Relaxed structures from a DFT study of an O vacancy holding one H in amorphous InGaZnO4 of low density (5.53 g/cm³)

They can include metastable forms and reference structures, such as a clean host or a free molecule. Learned potentials proposed many of the starting structures, and made any amorphous part.

A periodic cell (Ga24HIn24O95Zn24, charge +1), relaxed in HSE06:
168
Lattice="13.1141 0 0 0 13.1141 0 0 0 13.1141" pbc="T T T"
Ga 7.339 3.431 0.026
O 5.581 2.97 0.364
O 11.486 6.045 0.429
In 9.432 6.343 0.394
O 11.961 0.445 0.493
O 11.767 10.02 0.467
O 7.982 1.717 0.574
O 3.602 5.317 0.618
Zn 0.578 9.952 0.588
O 2.234 2.302 0.71
Zn 1.981 4.193 0.865
O 6.535 9.298 0.942
O 6.152 12.314 0.921
O 3.732 8.281 0.97
Ga 4.735 9.873 1.012
O 8.176 4.691 1.078
In 7.745 11.033 1.124
O 2.255 12.357 1.273
O 6.11 6.586 1.683
Ga 4.281 6.692 1.65
Ga 2.585 0.946 1.87
O 9.792 0.456 1.983
Zn 4.721 3.058 2.116
O 9.34 7.577 2.134
In 10.794 9.148 2.058
O 4.4 1.076 2.192
Zn 12.331 5.87 2.209
O 9.421 10.615 2.223
Ga 11.607 0.7 2.285
Ga 8.376 1.537 2.394
O 1.247 9.806 2.399
O 0.862 4.7 2.458
O 12.337 7.785 2.582
O 4.253 10.791 2.555
Ga 2.44 11.174 2.691
O 11.754 2.473 2.845
Ga 7.59 4.551 2.903
In 7.307 7.771 2.96
In 5.462 12.596 2.954
O 8.868 3.128 3.219
O 1.539 1.313 3.289
Zn 0.477 2.857 3.335
O 6.029 3.775 3.348
O 3.351 6.553 3.255
O 6.968 11.198 3.288
O 7.103 0.852 3.509
O 3.29 3.714 3.525
Ga 0.241 8.91 3.622
O 12.326 12.819 3.603
Ga 2.211 5.176 3.68
Ga 10.567 3.46 3.814
O 11.215 5.205 3.802
Zn 9.868 6.631 3.824
O 8.035 5.99 3.903
O 5.504 8.284 3.901
Zn 8.767 10.94 4.023
O 11.717 9.849 4.152
O 2.054 11.691 4.383
O 8.054 9.091 4.494
Ga 4.39 7.108 4.672
Ga 11.543 11.615 4.713
In 6.022 10.069 4.751
In 0.934 0.25 4.975
In 4.722 3.673 5.045
O 9.835 11.949 5.243
Ga 6.79 1.223 5.252
O 0.513 8.257 5.306
O 4.966 11.841 5.278
O 0.305 2.273 5.441
O 1.596 5.564 5.368
O 4.99 1.674 5.491
O 5.067 5.667 5.622
O 10.38 7.281 5.631
O 10.515 3.376 5.67
O 3.372 8.085 5.8
Zn 11.775 8.646 5.889
Zn 3.089 11.623 5.951
O 7.268 2.781 6.13
Zn 8.721 8.383 6.125
O 12.731 11.991 6.084
Zn 1.293 3.84 6.302
In 11.131 5.374 6.253
Ga 1.768 7.275 6.328
O 7.306 13.024 6.474
Zn 3.563 1.366 6.825
O 3.084 3.303 6.796
O 5.988 9.739 6.825
O 2.124 0.137 6.859
In 11.999 2.115 6.928
In 8.951 3.057 7.216
In 9.184 12.502 7.197
O 12.605 4.13 7.275
O 7.621 7.263 7.339
Zn 4.306 8.87 7.304
O 8.841 10.056 7.323
In 5.663 11.967 7.369
O 10.142 1.391 7.53
In 5.881 5.987 7.469
H 13.078 7.058 7.539
O 3.568 10.655 7.574
Zn 6.129 2.171 7.697
O 9.604 4.969 7.716
O 11.816 9.46 7.655
Ga 12.554 11.194 7.707
O 12.194 6.714 7.776
O 4.969 0.707 8.199
O 5.403 4.006 8.19
O 10.946 11.898 8.326
O 4.59 7.302 8.532
In 7.231 9.5 8.491
Ga 8.659 6.285 8.558
O 12.638 1.162 8.675
Zn 10.179 10.135 8.724
O 7.607 2.693 8.933
In 3.397 3.8 8.859
Zn 12.855 5.141 8.855
Zn 2.515 7.266 8.901
O 0.786 11.342 8.931
O 1.745 5.071 9.098
Zn 11.59 7.978 9.131
Ga 2.605 10.767 9.101
In 1.427 0.414 9.171
O 6.425 11.283 9.193
O 8.744 13.088 9.328
O 7.06 5.703 9.361
O 9.754 7.338 9.54
In 10.858 0.46 9.652
O 2.75 2.038 9.678
Ga 6.46 4.042 9.939
O 2.371 9.159 9.989
O 3.045 12.265 10.007
Zn 4.713 0.238 10.14
Zn 5.76 7.165 10.171
O 7.111 8.468 10.202
Ga 8.051 1.578 10.391
O 9.189 10.031 10.37
Zn 7.791 11.837 10.543
O 4.676 4.357 10.641
O 12.724 6.036 10.637
O 12.029 9.099 10.618
Zn 0.642 9.885 10.82
Ga 1.305 5.434 10.903
O 2.698 6.621 11.027
Ga 8.792 8.134 10.976
O 6.616 0.529 11.058
O 0.815 0.813 11.243
O 9.77 1.562 11.169
O 7.455 3.326 11.329
O 11.399 12.298 11.312
In 2.393 2.051 11.77
Ga 3.986 5.468 11.927
O 4.999 7.077 11.907
In 10.584 10.413 11.91
O 3.935 0.59 12.033
O 1.938 4.146 11.976
O 8.002 6.817 12.123
In 3.049 8.462 12.056
In 12.166 7.524 12.177
O 0.952 11.273 12.217
Ga 12.951 12.772 12.245
Zn 2.902 11.988 12.35
O 10.125 8.255 12.353
O 0.938 8.423 12.485
O 3.917 10.336 12.52
O 8.832 11.724 12.511
In 9.856 0.442 12.921
In 5.766 0.92 13.014
Zn 6.498 7.52 13.083

A periodic cell (Ga24HIn24O95Zn24, charge +1), relaxed in r2SCAN:
168
Lattice="13.1141 0 0 0 13.1141 0 0 0 13.1141" pbc="T T T"
Ga 7.252 3.418 0.081
Zn 6.562 7.458 0.072
O 11.499 6.019 0.344
O 11.777 0.595 0.421
O 5.482 3.014 0.36
In 9.448 6.093 0.478
Zn 0.362 10.001 0.515
O 11.621 10.491 0.53
O 7.861 1.686 0.691
O 2.123 2.303 0.721
O 3.62 5.191 0.766
O 6.382 9.297 0.766
Zn 1.925 4.19 0.909
O 3.677 8.176 0.855
Ga 4.597 9.818 0.918
O 6.03 12.264 0.942
In 7.591 10.967 1.12
O 8.135 4.589 1.19
O 2.163 12.414 1.265
In 10.583 9.002 1.562
Ga 4.271 6.671 1.676
O 6.1 6.584 1.821
Ga 2.579 0.975 1.875
O 9.714 0.408 2.07
O 4.41 1.079 2.149
Zn 4.669 3.14 2.129
O 9.227 7.442 2.123
O 9.266 10.437 2.145
Ga 11.549 0.701 2.246
Zn 12.322 5.942 2.15
O 1.089 9.835 2.322
Ga 8.278 1.46 2.526
O 0.821 4.753 2.475
O 4.115 10.727 2.477
O 12.018 7.848 2.598
Ga 2.316 11.169 2.636
O 11.743 2.462 2.815
Ga 7.603 4.486 3.047
In 5.34 12.493 3
In 7.298 7.642 3.17
O 1.586 1.412 3.317
O 8.836 3.036 3.326
O 3.343 6.605 3.309
O 6.888 11.085 3.304
Zn 0.439 2.904 3.367
O 6.026 3.709 3.406
O 12.381 12.761 3.431
O 3.309 3.716 3.533
Ga 13.104 9.04 3.529
O 7.017 0.715 3.583
Ga 2.234 5.177 3.651
Ga 10.557 3.4 3.825
O 11.193 5.156 3.795
Zn 9.978 6.721 3.813
Zn 8.767 10.835 3.964
O 8.146 5.893 4.056
O 5.504 8.239 4.107
O 11.753 10.016 4.417
O 2.023 11.71 4.354
O 8.1 9.029 4.601
Ga 11.455 11.815 4.682
Ga 4.348 7.057 4.799
In 0.967 0.302 4.932
In 6.076 10.043 4.903
In 4.713 3.597 5.113
O 0.392 8.098 5.055
O 9.711 11.974 5.167
O 4.845 11.725 5.341
Ga 6.749 1.022 5.353
O 0.29 2.364 5.427
O 1.689 5.515 5.369
O 4.952 1.557 5.487
O 10.554 3.206 5.689
O 5.099 5.614 5.687
O 10.456 7.252 5.695
Zn 11.804 8.672 5.914
O 3.302 7.949 6.018
Zn 2.925 11.466 6.01
Ga 1.599 7.239 6.077
O 12.372 12.725 6.096
O 7.269 2.6 6.181
In 11.041 5.264 6.157
Zn 8.81 8.342 6.237
Zn 1.264 3.828 6.328
H 0.816 10.712 6.473
O 7.253 12.788 6.537
Zn 3.554 1.265 6.806
In 11.942 1.727 6.767
O 3.072 3.228 6.779
O 2.071 0.102 6.884
O 6.028 9.675 6.972
O 12.684 4.554 7.169
In 8.963 2.951 7.261
In 9.178 12.231 7.256
Zn 4.334 8.828 7.429
Ga 12.72 11.24 7.414
In 6.006 5.95 7.512
O 7.722 7.261 7.481
O 9.008 9.953 7.453
In 5.562 11.856 7.488
O 10.073 1.229 7.561
O 9.549 4.915 7.663
O 12.06 9.369 7.66
O 3.548 10.608 7.675
Zn 6.143 2.087 7.761
O 1.152 7.286 7.881
O 4.938 0.666 8.246
O 5.471 3.954 8.177
O 11.062 11.728 8.274
Zn 0.128 5.655 8.544
O 4.679 7.248 8.623
In 7.361 9.467 8.636
O 12.616 1.237 8.682
Ga 8.766 6.225 8.702
In 3.492 3.696 8.837
Zn 10.521 9.792 8.855
O 7.611 2.628 8.991
Zn 0.213 8.597 8.975
O 0.733 11.43 8.975
O 2.002 5.097 9.142
In 1.393 0.452 9.16
Zn 2.791 7.12 9.151
Ga 2.536 10.722 9.201
O 6.379 11.194 9.309
O 7.108 5.621 9.418
O 8.728 12.964 9.375
In 10.844 0.369 9.571
O 2.79 1.966 9.693
O 9.837 7.183 9.769
O 2.17 9.034 9.886
Ga 6.473 3.977 10.009
O 3 12.228 10.084
Zn 4.624 0.29 10.184
Zn 5.854 7.053 10.301
Ga 8.047 1.506 10.42
O 12.927 6.173 10.429
O 7.118 8.432 10.353
O 12.121 9.153 10.409
O 9.235 9.94 10.362
Zn 7.649 11.864 10.619
O 4.663 4.143 10.682
Zn 13.074 10.793 10.657
Ga 1.396 5.423 10.898
O 6.558 0.546 11.111
Ga 8.846 8.1 11.051
O 11.596 12.189 11.141
O 9.761 1.473 11.18
O 2.806 6.616 11.199
O 0.774 0.882 11.255
O 7.508 3.302 11.404
In 2.387 2.075 11.782
In 12.066 7.494 11.855
In 10.418 10.583 11.949
O 1.993 4.165 12.014
Ga 4.053 5.274 12.049
O 5.32 6.582 12.02
O 3.88 0.592 12.071
In 2.623 8.524 12.105
O 8.134 6.832 12.258
O 0.867 11.38 12.27
Zn 2.809 12.024 12.337
Ga 12.902 12.931 12.336
O 10.231 8.432 12.495
O 3.678 10.302 12.482
O 8.697 11.797 12.492
O 0.671 8.276 12.746
In 9.632 0.55 13.021
In 5.67 0.92 13.11

A periodic cell (Ga24HIn24O95Zn24, charge +1), relaxed in HSE06:
168
Lattice="13.1141 0 0 0 13.1141 0 0 0 13.1141" pbc="T T T"
Zn 6.571 7.546 0.039
Ga 7.284 3.388 0.093
O 11.463 6.028 0.337
O 11.784 0.593 0.428
O 5.536 2.941 0.41
In 9.421 6.098 0.472
Zn 0.349 9.991 0.528
O 11.604 10.469 0.531
O 7.942 1.692 0.682
O 3.604 5.244 0.676
O 6.354 9.383 0.692
O 2.383 2.362 0.755
Zn 1.905 4.216 0.871
O 3.631 8.197 0.873
Ga 4.567 9.822 0.897
O 6.107 12.35 0.986
In 7.598 10.985 1.116
O 8.124 4.595 1.191
O 2.151 12.43 1.256
In 10.567 8.981 1.547
Ga 4.26 6.688 1.653
O 6.088 6.661 1.772
Ga 2.581 0.97 1.904
O 9.726 0.372 2.069
Zn 12.307 5.944 2.135
O 9.217 7.427 2.123
O 9.243 10.396 2.136
Zn 4.662 3.04 2.155
Ga 11.55 0.688 2.255
O 4.377 1.032 2.293
O 1.08 9.854 2.339
O 4.112 10.753 2.442
Ga 8.299 1.427 2.519
O 0.824 4.758 2.468
O 12.016 7.86 2.582
Ga 2.315 11.185 2.627
O 11.714 2.447 2.827
Ga 7.601 4.45 3.047
In 5.366 12.479 3.014
In 7.292 7.606 3.184
O 1.483 1.396 3.263
O 8.831 3.015 3.317
O 3.373 6.561 3.296
O 6.883 11.066 3.317
Zn 0.402 2.923 3.371
O 6.001 3.733 3.406
O 12.365 12.741 3.437
Ga 13.095 9.041 3.53
O 7.039 0.717 3.599
O 3.285 3.688 3.559
Ga 2.235 5.162 3.643
Ga 10.541 3.391 3.838
O 11.18 5.141 3.792
Zn 9.966 6.699 3.817
O 8.133 5.868 4.042
Zn 8.77 10.801 3.962
O 5.513 8.216 4.125
O 2.056 11.749 4.339
O 11.757 10.01 4.433
O 8.091 8.998 4.599
Ga 11.454 11.804 4.693
Ga 4.346 7.036 4.797
In 0.96 0.302 4.919
In 6.079 10.02 4.905
O 0.396 8.09 5.046
In 4.696 3.603 5.104
O 9.712 11.944 5.176
Ga 6.787 1.042 5.362
O 0.293 2.358 5.441
O 1.696 5.516 5.354
O 4.873 11.71 5.361
O 5.001 1.605 5.561
O 10.561 3.204 5.696
O 5.087 5.597 5.703
O 10.46 7.229 5.7
Zn 11.812 8.656 5.918
O 3.3 7.937 5.999
Zn 2.941 11.5 6.011
Ga 1.6 7.234 6.069
O 12.375 12.731 6.091
O 7.324 2.602 6.197
In 11.034 5.249 6.164
Zn 8.799 8.312 6.238
Zn 1.264 3.835 6.328
H 0.803 10.719 6.451
O 7.274 12.807 6.551
Zn 3.554 1.284 6.831
In 11.965 1.706 6.778
O 3.068 3.241 6.815
O 2.077 0.114 6.863
O 6.035 9.667 6.969
O 12.686 4.579 7.159
In 8.992 2.944 7.288
In 9.193 12.234 7.252
Zn 4.329 8.827 7.411
O 9.018 9.939 7.447
Ga 12.726 11.238 7.416
In 5.99 5.931 7.517
O 7.708 7.204 7.452
In 5.581 11.866 7.472
O 10.105 1.235 7.57
O 9.564 4.899 7.681
O 12.073 9.366 7.66
O 3.55 10.604 7.676
Zn 6.151 2.097 7.75
O 1.162 7.274 7.872
O 4.948 0.659 8.247
O 5.457 3.947 8.23
O 11.065 11.731 8.263
Zn 0.124 5.66 8.549
O 4.656 7.232 8.599
In 7.374 9.501 8.613
O 12.634 1.218 8.695
Ga 8.756 6.214 8.691
In 3.477 3.697 8.864
Zn 10.533 9.79 8.852
O 7.619 2.636 8.998
Zn 0.216 8.585 8.978
O 0.737 11.424 8.973
In 1.398 0.449 9.199
O 1.986 5.075 9.178
Zn 2.772 7.09 9.169
Ga 2.534 10.711 9.191
O 6.398 11.209 9.284
O 7.099 5.623 9.421
O 8.751 12.973 9.362
In 10.852 0.362 9.57
O 2.802 1.969 9.729
O 9.828 7.178 9.744
O 2.179 9.024 9.888
Ga 6.472 3.982 10.015
O 2.98 12.223 10.071
Zn 4.596 0.294 10.166
Zn 5.876 7.107 10.236
O 7.161 8.452 10.302
Ga 8.067 1.514 10.414
O 12.916 6.213 10.413
O 12.126 9.154 10.412
O 9.261 9.951 10.369
Zn 7.671 11.876 10.603
O 4.659 4.213 10.721
Zn 13.073 10.793 10.657
Ga 1.331 5.375 10.922
Ga 8.868 8.105 11.029
O 6.591 0.544 11.101
O 11.595 12.193 11.144
O 9.775 1.467 11.173
O 2.738 6.572 11.226
O 0.812 0.858 11.295
O 7.49 3.302 11.409
In 2.388 2.085 11.818
In 12.066 7.501 11.856
Ga 4.114 5.422 12.015
O 5.247 6.821 11.966
In 10.422 10.586 11.955
O 3.898 0.582 12.055
O 1.627 4.054 12.051
In 2.611 8.508 12.104
O 8.13 6.859 12.249
O 0.848 11.37 12.279
Zn 2.791 12.024 12.335
Ga 12.898 12.919 12.345
O 10.236 8.429 12.482
O 3.646 10.292 12.465
O 8.721 11.805 12.5
O 0.665 8.279 12.741
In 9.657 0.55 13.016
In 5.699 0.906 13.051
